Relaxed point defects in NaLiBi (P-62m)

Each is one defect in a periodic cell, named by the atoms that it adds and removes. Nearby atoms may have rearranged, and its site needn't be the most stable one. Unless it was free, the lattice is the bulk crystal's, which may come from another functional.

One Bi vacancy (Bi17Li18Na18), relaxed in r2SCAN+rVV10:
53
Lattice="8.5746 0 -6.9486 -4.2873 7.4258 -6.9486 4.2873 7.4258 6.9486" pbc="T T T"
Bi 4.292 7.378 -12.139
Na 5.897 4.737 -8.761
Na 5.761 10.332 -8.759
Bi 4.245 7.449 -8.7
Na 1.065 7.36 -8.649
Li 7.189 1.774 -6.965
Li 6.516 7.739 -6.965
Li 3.06 5.311 -6.923
Li -1.842 7.421 -6.923
Li 3.065 9.592 -6.94
Li 7.31 12.71 -6.94
Bi 4.287 12.376 -6.823
Bi 0 4.951 -6.71
Na 1.706 2.743 -5.194
Na 5.832 4.657 -5.213
Bi 4.244 7.446 -5.19
Na 1.059 7.532 -5.194
Na 5.926 10.209 -5.155
Na 1.591 12.04 -5.155
Bi 8.575 4.951 -3.804
Li 7.334 2.168 -3.555
Li 6.785 7.416 -3.555
Bi 0 4.951 -3.478
Li 3.064 9.599 -3.453
Bi 4.287 12.376 -3.53
Li 7.305 12.706 -3.453
Li 3.075 5.272 -3.426
Li -1.816 7.453 -3.426
Bi 4.305 2.48 -3.339
Bi -0.013 9.915 -3.339
Bi 8.569 9.883 -3.339
Na 1.524 2.739 -1.812
Na 6.067 4.697 -1.811
Na 9.608 7.249 -1.811
Na 1.154 7.376 -1.812
Bi 4.328 7.451 -1.751
Na 5.842 10.249 -1.7
Na 1.668 12.094 -1.7
Bi 4.216 2.544 -0.15
Bi -0.024 9.805 -0.15
Bi 8.67 9.928 -0.15
Li 3.444 5.339 -0.016
Li 6.774 7.401 0.008
Li 3.069 9.546 0.026
Na 1.625 2.722 1.735
Na 1.117 7.473 1.735
Bi 4.326 7.454 1.758
Na 9.632 7.454 1.794
Na 1.522 12.003 1.755
Li 3.03 5.268 3.394
Li 6.781 7.399 3.496
Li 3.028 9.553 3.522
Bi 4.289 7.378 5.197
